Relaxed structures: Fm-3m Al(111) on Cmcm ZrSi(111)

24 cells of Al(111) on 6 of ZrSi(111), with [10-1] along [3-1-2]; the film is strained by +0.1% and −0.4% in the plane and +0.3% along its normal. The learned potential PET-MAD placed the film on the substrate, for up to three pairs of terminations. DFT then relaxed up to 6 Å on each side of the interface, with the rest of the substrate held and the rest of the film rigid, and the same atoms of each slab alone.

The interface (Al144Si60Zr60), relaxed in r2SCAN+rVV10:
264
Lattice="6.6438 5.1428 0 -11.9332 15.4285 0 0 0 38.4" pbc="T T F"
Si 0.139 4.822 6.787
Si 5.45 4.822 6.787
Si -3.838 9.965 6.787
Si 1.472 9.965 6.787
Si -7.816 15.108 6.787
Si -2.505 15.108 6.787
Zr 0.047 2.155 7.159
Zr -3.93 7.298 7.159
Zr 1.38 7.298 7.159
Zr -7.908 12.441 7.159
Zr -2.597 12.441 7.159
Zr -6.575 17.584 7.159
Zr -2.607 4.222 7.645
Zr 2.703 4.222 7.645
Si -1.308 6.624 7.552
Si 4.002 6.624 7.552
Zr -6.585 9.365 7.645
Zr -1.274 9.365 7.645
Si -5.286 11.766 7.552
Si 0.025 11.766 7.552
Zr -10.563 14.508 7.645
Zr -5.252 14.508 7.645
Si -9.264 16.909 7.552
Si -3.953 16.909 7.552
Si -1.268 2.442 9.451
Si -5.245 7.585 9.451
Si 0.065 7.585 9.451
Si -9.223 12.728 9.451
Si -3.912 12.728 9.451
Si -7.89 17.871 9.451
Zr 0.044 4.86 9.603
Zr 5.355 4.86 9.603
Zr -3.933 10.003 9.603
Zr 1.377 10.003 9.603
Zr -7.911 15.146 9.603
Zr -2.6 15.146 9.603
Zr 1.331 1.773 10.132
Zr -2.647 6.915 10.132
Zr 2.664 6.915 10.132
Zr -6.624 12.058 10.132
Zr -1.314 12.058 10.132
Zr -5.291 17.201 10.132
Si -2.705 4.189 10.326
Si 2.606 4.189 10.326
Si -6.682 9.332 10.326
Si -1.372 9.332 10.326
Si -10.66 14.474 10.326
Si -5.349 14.474 10.326
Si -1.256 5.148 11.997
Si 4.055 5.148 11.997
Si -5.234 10.291 11.997
Si 0.077 10.291 11.997
Si -9.211 15.434 11.997
Si -3.901 15.434 11.997
Zr -1.294 2.414 12.17
Zr -5.272 7.557 12.17
Zr 0.039 7.557 12.17
Zr -9.249 12.699 12.17
Zr -3.939 12.699 12.17
Zr -7.916 17.842 12.17
Zr 1.315 4.481 12.707
Zr -2.662 9.624 12.707
Zr 2.648 9.624 12.707
Zr -6.64 14.767 12.707
Zr -1.329 14.767 12.707
Zr -5.307 19.91 12.707
Si 1.277 1.747 12.881
Si -2.7 6.89 12.881
Si 2.61 6.89 12.881
Si -6.678 12.033 12.881
Si -1.367 12.033 12.881
Si -5.345 17.176 12.881
Si 2.694 2.716 14.581
Si -1.247 7.88 14.576
Si 4.05 7.862 14.586
Si -5.231 12.999 14.576
Si 0.083 13.022 14.57
Si -3.919 18.138 14.581
Zr -1.291 5.139 14.724
Zr -5.271 10.29 14.749
Zr 0.044 10.296 14.735
Zr -9.294 15.408 14.744
Zr -3.954 15.412 14.735
Zr 3.973 5.131 14.76
Zr -0.041 2.052 15.281
Zr -3.974 7.245 15.277
Zr 1.316 7.219 15.286
Zr -7.993 12.339 15.281
Zr -2.648 12.373 15.3
Zr -6.677 17.471 15.268
Si 1.258 4.476 15.432
Si 2.619 9.632 15.398
Si -2.648 9.652 15.44
Si -6.707 14.737 15.406
Si -1.341 14.772 15.436
Si -5.369 19.886 15.428
Si -2.601 5.506 17.048
Si -5.327 15.723 17.094
Si 2.639 5.425 17.219
Si -6.596 10.606 17.219
Si -1.22 10.623 17.194
Si -10.631 15.664 17.21
Zr 2.545 2.69 17.322
Zr -5.296 13.031 17.32
Zr 0.086 13.064 17.314
Zr -4.066 18.108 17.347
Zr -1.271 7.907 17.367
Zr 3.958 7.896 17.378
Zr 5.189 4.699 17.746
Zr 1.391 10.034 17.738
Zr -8.041 14.979 17.745
Zr -2.735 15.094 17.741
Zr -0.079 4.819 17.78
Zr -3.947 10.04 17.765
Si -0.112 2.004 18.035
Si -3.958 7.333 18.02
Si 1.328 7.294 18.014
Si -8.095 12.317 18.016
Si -6.836 17.419 18.019
Si -2.591 12.413 18.096
Al -2.316 5.483 19.608
Al -5.478 15.119 19.646
Al 3.316 6.195 19.844
Al -10.113 14.51 19.905
Al 3.631 3.545 20.033
Al -2.56 8.236 20.038
Al -0.298 9.747 20.013
Al -7.569 10.356 20.018
Al -5.254 11.895 20.043
Al 1.467 1.852 20.075
Al -1.331 3.014 20.094
Al -0.034 6.997 20.112
Al 2.442 8.712 20.084
Al -5.168 9.099 20.103
Al -0.711 12.645 20.094
Al -3.29 16.79 20.083
Al -5.674 18.062 20.119
Al -4.823 6.355 20.231
Al -7.539 13.395 20.203
Al -7.944 16.231 20.245
Al 1.049 4.523 20.331
Al 5.9 5.373 20.329
Al -2.782 10.912 20.264
Al -3.187 13.835 20.253
Al -2.81 6.704 22.31
Al 0.266 2.94 22.43
Al -2.406 4.018 22.391
Al 4.677 6.416 22.438
Al 2.031 7.367 22.367
Al -0.609 8.446 22.43
Al -5.824 10.573 22.436
Al -0.998 11.21 22.432
Al -8.37 11.695 22.394
Al -6.121 13.418 22.444
Al -1.396 14.021 22.426
Al -6.452 16.223 22.433
Al 2.543 4.661 22.485
Al -0.184 5.68 22.485
Al -5.463 7.786 22.465
Al -3.23 9.472 22.492
Al 1.598 10.13 22.503
Al -3.627 12.277 22.452
Al -8.695 14.518 22.45
Al -3.954 15.147 22.455
Al -11.223 15.594 22.481
Al -9.051 17.331 22.471
Al -4.259 17.957 22.453
Al -6.828 19.046 22.451
Al -0.417 1.43 24.758
Al 1.798 3.144 24.758
Al -0.801 4.216 24.758
Al 4.012 4.859 24.758
Al -3.4 5.287 24.758
Al 1.413 5.93 24.758
Al -1.186 7.001 24.758
Al 3.628 7.644 24.758
Al -3.785 8.073 24.758
Al 1.029 8.716 24.758
Al -6.384 9.144 24.758
Al -1.57 9.787 24.758
Al -4.169 10.858 24.758
Al 0.645 11.501 24.758
Al -6.768 11.93 24.758
Al -1.954 12.573 24.758
Al -9.367 13.001 24.758
Al -4.553 13.644 24.758
Al -7.152 14.716 24.758
Al -2.339 15.358 24.758
Al -9.751 15.787 24.758
Al -4.938 16.43 24.758
Al -7.537 17.501 24.758
Al -5.322 19.216 24.758
Al 1.187 1.644 27.061
Al -1.411 2.716 27.061
Al 3.402 3.358 27.061
Al 0.803 4.43 27.061
Al 5.617 5.073 27.061
Al -1.796 5.501 27.061
Al 3.018 6.144 27.061
Al -4.395 6.573 27.061
Al 0.419 7.216 27.061
Al -2.18 8.287 27.061
Al 2.633 8.93 27.061
Al -4.779 9.358 27.061
Al 0.034 10.001 27.061
Al -7.378 10.43 27.061
Al -2.565 11.073 27.061
Al -5.163 12.144 27.061
Al -0.35 12.787 27.061
Al -7.762 13.216 27.061
Al -2.949 13.858 27.061
Al -10.361 14.287 27.061
Al -5.548 14.93 27.061
Al -8.147 16.001 27.061
Al -3.333 16.644 27.061
Al -5.932 17.716 27.061
Al 0.201 2.924 29.36
Al -2.398 3.995 29.36
Al 2.416 4.638 29.36
Al -0.183 5.71 29.36
Al 4.63 6.353 29.36
Al -2.782 6.781 29.36
Al 2.031 7.424 29.36
Al -5.381 7.853 29.36
Al -0.568 8.495 29.36
Al -3.166 9.567 29.36
Al 1.647 10.21 29.36
Al -5.765 10.638 29.36
Al -0.952 11.281 29.36
Al -8.364 11.71 29.36
Al -3.551 12.353 29.36
Al -6.15 13.424 29.36
Al -1.336 14.067 29.36
Al -8.749 14.495 29.36
Al -3.935 15.138 29.36
Al -11.348 15.567 29.36
Al -6.534 16.21 29.36
Al -9.133 17.281 29.36
Al -4.319 17.924 29.36
Al -6.918 18.995 29.36
Al -0.405 1.419 31.681
Al 1.81 3.133 31.681
Al -0.789 4.204 31.681
Al 4.025 4.847 31.681
Al -3.388 5.276 31.681
Al 1.426 5.919 31.681
Al -1.173 6.99 31.681
Al 3.64 7.633 31.681
Al -3.772 8.062 31.681
Al 1.041 8.704 31.681
Al -6.371 9.133 31.681
Al -1.558 9.776 31.681
Al -4.156 10.847 31.681
Al 0.657 11.49 31.681
Al -6.755 11.919 31.681
Al -1.942 12.561 31.681
Al -9.354 12.99 31.681
Al -4.541 13.633 31.681
Al -7.14 14.704 31.681
Al -2.326 15.347 31.681
Al -9.739 15.776 31.681
Al -4.925 16.419 31.681
Al -7.524 17.49 31.681
Al -5.31 19.204 31.681

The strained slab of Fm-3m Al(111) alone (Al144), relaxed in r2SCAN+rVV10:
144
Lattice="6.6438 5.1428 0 -11.9332 15.4285 0 0 0 25.6" pbc="T T F"
Al 1.199 1.615 6.989
Al -1.4 2.687 6.989
Al 3.414 3.33 6.989
Al 0.815 4.401 6.989
Al 5.629 5.044 6.989
Al -1.784 5.473 6.989
Al 3.03 6.115 6.989
Al -4.383 6.544 6.989
Al 0.431 7.187 6.989
Al -2.168 8.258 6.989
Al 2.645 8.901 6.989
Al -4.767 9.33 6.989
Al 0.046 9.973 6.989
Al -7.366 10.401 6.989
Al -2.553 11.044 6.989
Al -5.152 12.115 6.989
Al -0.338 12.758 6.989
Al -7.75 13.187 6.989
Al -2.937 13.83 6.989
Al -10.349 14.258 6.989
Al -5.536 14.901 6.989
Al -8.135 15.972 6.989
Al -3.321 16.615 6.989
Al -5.92 17.687 6.989
Al 0.208 2.898 9.344
Al -2.391 3.969 9.344
Al 2.423 4.612 9.344
Al -0.176 5.683 9.344
Al 4.637 6.326 9.344
Al -2.775 6.755 9.344
Al 2.038 7.398 9.344
Al -5.374 7.826 9.344
Al -0.561 8.469 9.344
Al -3.159 9.54 9.344
Al 1.654 10.183 9.344
Al -5.758 10.612 9.344
Al -0.945 11.255 9.344
Al -8.357 11.683 9.344
Al -3.544 12.326 9.344
Al -6.143 13.398 9.344
Al -1.329 14.04 9.344
Al -8.742 14.469 9.344
Al -3.928 15.112 9.344
Al -11.341 15.54 9.344
Al -6.527 16.183 9.344
Al -9.126 17.255 9.344
Al -4.312 17.898 9.344
Al -6.911 18.969 9.344
Al -0.399 1.395 11.648
Al 1.816 3.11 11.648
Al -0.783 4.181 11.648
Al 4.03 4.824 11.648
Al -3.382 5.253 11.648
Al 1.431 5.895 11.648
Al -1.167 6.967 11.648
Al 3.646 7.61 11.648
Al -3.766 8.038 11.648
Al 1.047 8.681 11.648
Al -6.365 9.11 11.648
Al -1.552 9.752 11.648
Al -4.151 10.824 11.648
Al 0.663 11.467 11.648
Al -6.75 11.895 11.648
Al -1.936 12.538 11.648
Al -9.349 12.967 11.648
Al -4.535 13.61 11.648
Al -7.134 14.681 11.648
Al -2.321 15.324 11.648
Al -9.733 15.752 11.648
Al -4.92 16.395 11.648
Al -7.518 17.467 11.648
Al -5.304 19.181 11.648
Al 1.206 1.61 13.951
Al -1.393 2.681 13.951
Al 3.42 3.324 13.951
Al 0.821 4.395 13.951
Al 5.635 5.038 13.951
Al -1.778 5.467 13.951
Al 3.036 6.11 13.951
Al -4.376 6.538 13.951
Al 0.437 7.181 13.951
Al -2.162 8.253 13.951
Al 2.652 8.895 13.951
Al -4.761 9.324 13.951
Al 0.053 9.967 13.951
Al -7.36 10.395 13.951
Al -2.546 11.038 13.951
Al -5.145 12.11 13.951
Al -0.332 12.752 13.951
Al -7.744 13.181 13.951
Al -2.931 13.824 13.951
Al -10.343 14.252 13.951
Al -5.529 14.895 13.951
Al -8.129 15.967 13.951
Al -3.315 16.61 13.951
Al -5.914 17.681 13.951
Al 0.219 2.889 16.25
Al -2.38 3.961 16.25
Al 2.434 4.604 16.25
Al -0.165 5.675 16.25
Al 4.649 6.318 16.25
Al -2.764 6.747 16.25
Al 2.05 7.389 16.25
Al -5.363 7.818 16.25
Al -0.549 8.461 16.25
Al -3.148 9.532 16.25
Al 1.665 10.175 16.25
Al -5.747 10.604 16.25
Al -0.934 11.247 16.25
Al -8.346 11.675 16.25
Al -3.533 12.318 16.25
Al -6.132 13.389 16.25
Al -1.318 14.032 16.25
Al -8.73 14.461 16.25
Al -3.917 15.104 16.25
Al -11.329 15.532 16.25
Al -6.516 16.175 16.25
Al -9.115 17.247 16.25
Al -4.301 17.889 16.25
Al -6.9 18.961 16.25
Al -0.386 1.384 18.571
Al 1.828 3.099 18.571
Al -0.771 4.17 18.571
Al 4.043 4.813 18.571
Al -3.37 5.241 18.571
Al 1.444 5.884 18.571
Al -1.155 6.956 18.571
Al 3.659 7.598 18.571
Al -3.754 8.027 18.571
Al 1.06 8.67 18.571
Al -6.353 9.098 18.571
Al -1.539 9.741 18.571
Al -4.138 10.813 18.571
Al 0.675 11.456 18.571
Al -6.737 11.884 18.571
Al -1.924 12.527 18.571
Al -9.336 12.956 18.571
Al -4.523 13.598 18.571
Al -7.122 14.67 18.571
Al -2.308 15.313 18.571
Al -9.72 15.741 18.571
Al -4.907 16.384 18.571
Al -7.506 17.456 18.571
Al -5.291 19.17 18.571
